Relaxed structures: R-3m TlErS2(0001) on P21/c La2SiO5(100)

4 cells of TlErS2(0001) on 1 of La2SiO5(100), with [1-100] along [001]; the film is strained by +2.6% and −4.9% in the plane and +1.1% along its normal. The learned potential PET-MAD placed the film on the substrate, for up to three pairs of terminations. DFT then relaxed up to 6 Å on each side of the interface, with the rest of the substrate held and the rest of the film rigid, and the same atoms of each slab alone.

The interface (12 Er, 24 La, 60 O, 24 S, 12 Si and 12 Tl atoms), relaxed in r2SCAN+rVV10:
144
Lattice="7.0117 0 0 0 7.5015 0 0 0 64" pbc="T T F"
O 5.381 4.184 7.719
La 3.077 4.416 7.737
La 6.583 6.833 7.736
O 1.875 7.061 7.716
O 6.694 1.685 7.769
O 3.188 2.057 7.759
Si 2.995 0.573 8.349
Si 6.502 3.172 8.353
O 0.812 4.177 8.386
O 4.316 7.069 8.385
O 2.751 0.82 9.992
O 6.256 2.931 9.996
O 3.131 4.634 9.989
O 6.638 6.611 9.988
La 0.793 4.695 10.872
La 4.298 6.557 10.87
La 0.518 1.007 11.115
La 4.025 2.742 11.119
O 5.261 0.927 12
O 1.755 2.817 12.002
O 5.526 4.762 12.069
O 2.02 6.491 12.069
O 0.614 0.531 13.581
O 4.12 3.22 13.581
Si 5.333 4.335 13.633
Si 1.827 6.917 13.633
O 3.093 0.281 14.21
O 6.598 3.47 14.21
La 5.428 1.155 14.428
La 1.922 2.596 14.428
O 1.589 5.646 14.588
O 5.095 5.607 14.588
O 0.286 1.856 16.218
O 3.792 1.895 16.218
La 6.964 4.905 16.378
La 3.458 6.347 16.378
O 2.288 4.032 16.596
O 5.793 7.221 16.596
Si 0.047 0.585 17.173
Si 3.553 3.166 17.173
O 4.766 4.281 17.225
O 1.26 6.971 17.225
O 6.862 0.994 18.75
O 3.356 2.757 18.75
O 0.116 4.699 18.806
O 3.622 6.553 18.806
La 4.862 4.686 19.699
La 1.357 6.566 19.699
La 4.567 0.935 19.901
La 1.062 2.816 19.901
O 2.303 0.948 20.794
O 5.808 2.802 20.794
O 2.568 4.744 20.85
O 6.074 6.508 20.85
O 4.664 0.531 22.375
O 1.158 3.22 22.375
Si 2.371 4.335 22.426
Si 5.877 6.917 22.426
O 0.131 0.281 23.004
O 3.637 3.47 23.004
La 2.466 1.155 23.222
La 5.972 2.596 23.222
O 2.132 5.607 23.381
O 5.638 5.646 23.381
O 0.83 1.895 25.012
O 4.335 1.856 25.012
La 4.002 4.905 25.172
La 0.496 6.347 25.172
O 6.337 4.032 25.389
O 2.831 7.221 25.389
Si 4.097 0.585 25.967
Si 0.591 3.166 25.967
O 1.804 4.281 26.018
O 5.31 6.971 26.018
O 3.904 1.009 27.536
O 0.397 2.746 27.54
O 4.167 4.673 27.605
O 0.668 6.566 27.605
La 1.901 4.737 28.492
La 5.401 6.512 28.472
La 1.619 0.932 28.732
La 5.132 2.806 28.73
O 6.306 0.899 29.601
O 2.82 2.837 29.605
O 6.653 4.612 29.623
O 3.176 6.649 29.592
O 1.59 0.384 31.19
O 5.154 3.286 31.247
Si 2.93 6.904 31.228
Si 6.441 4.337 31.255
O 4.036 0.451 31.835
O 2.774 5.423 31.847
La 6.343 0.716 31.885
La 2.899 2.991 31.873
O 0.587 3.354 31.873
O 6.285 5.795 31.93
Tl 1.048 5.273 34.077
Tl 1.466 1.282 34.63
S 6.158 1.325 36.24
S 2.61 3.234 36.212
S 6.109 5.096 36.335
S 2.602 6.955 36.305
Er 3.841 1.346 37.747
Er 0.31 3.227 37.762
Er 3.861 5.088 37.759
Er 0.304 6.951 37.81
S 1.556 1.353 39.257
S 5.026 3.204 39.26
S 1.551 5.077 39.273
S 5.009 6.979 39.272
Tl 6.309 1.34 41.524
Tl 2.804 3.216 41.524
Tl 6.309 5.091 41.524
Tl 2.804 6.966 41.524
S 3.938 1.34 43.799
S 0.432 3.215 43.799
S 3.938 5.091 43.799
S 0.432 6.966 43.799
Er 1.634 1.34 45.298
Er 5.14 3.216 45.298
Er 1.634 5.091 45.298
Er 5.14 6.966 45.298
S 6.339 1.34 46.8
S 2.833 3.216 46.8
S 6.339 5.091 46.8
S 2.833 6.966 46.8
Tl 3.972 1.34 49.074
Tl 0.467 3.216 49.074
Tl 3.972 5.091 49.074
Tl 0.467 6.966 49.074
S 1.674 1.342 51.321
S 5.268 3.217 51.339
S 1.674 5.092 51.321
S 5.268 6.968 51.339
Er 2.949 3.215 52.813
Er 2.949 6.966 52.813
Er 6.413 1.339 52.922
Er 6.413 5.09 52.922
S 4.098 1.342 54.369
S 0.688 3.215 54.429
S 4.098 5.093 54.369
S 0.688 6.966 54.429
Tl 1.966 1.344 56.297
Tl 1.966 5.094 56.297

The strained slab of R-3m TlErS2(0001) alone (12 Er, 24 S and 12 Tl atoms), relaxed in r2SCAN+rVV10:
48
Lattice="7.0117 0 0 0 7.5015 0 0 0 35.84" pbc="T T F"
Tl 1.308 1.343 6.998
Tl 1.308 5.094 6.997
S 6.171 1.343 8.907
S 2.587 3.218 8.851
S 6.171 5.094 8.907
S 2.587 6.969 8.851
Er 3.863 1.343 10.334
Er 3.863 5.094 10.334
Er 0.323 3.218 10.412
Er 0.323 6.969 10.412
S 1.58 1.343 11.882
S 5.014 3.218 11.86
S 1.58 5.094 11.882
S 5.014 6.969 11.86
Tl 6.317 1.342 14.14
Tl 2.811 3.218 14.14
Tl 6.317 5.093 14.14
Tl 2.811 6.968 14.14
S 3.946 1.342 16.415
S 0.44 3.217 16.415
S 3.946 5.093 16.415
S 0.44 6.968 16.415
Er 1.641 1.342 17.914
Er 5.147 3.218 17.914
Er 1.641 5.093 17.914
Er 5.147 6.968 17.914
S 6.346 1.342 19.416
S 2.84 3.218 19.416
S 6.346 5.093 19.416
S 2.84 6.968 19.416
Tl 3.979 1.342 21.69
Tl 0.474 3.218 21.69
Tl 3.979 5.093 21.69
Tl 0.474 6.968 21.69
S 1.681 1.344 23.937
S 1.681 5.094 23.937
S 5.275 3.219 23.956
S 5.275 6.97 23.956
Er 2.956 3.217 25.429
Er 2.956 6.968 25.429
Er 6.42 1.341 25.538
Er 6.42 5.092 25.538
S 4.105 1.344 26.985
S 0.695 3.217 27.046
S 4.105 5.095 26.985
S 0.695 6.968 27.046
Tl 1.973 1.346 28.913
Tl 1.973 5.096 28.913
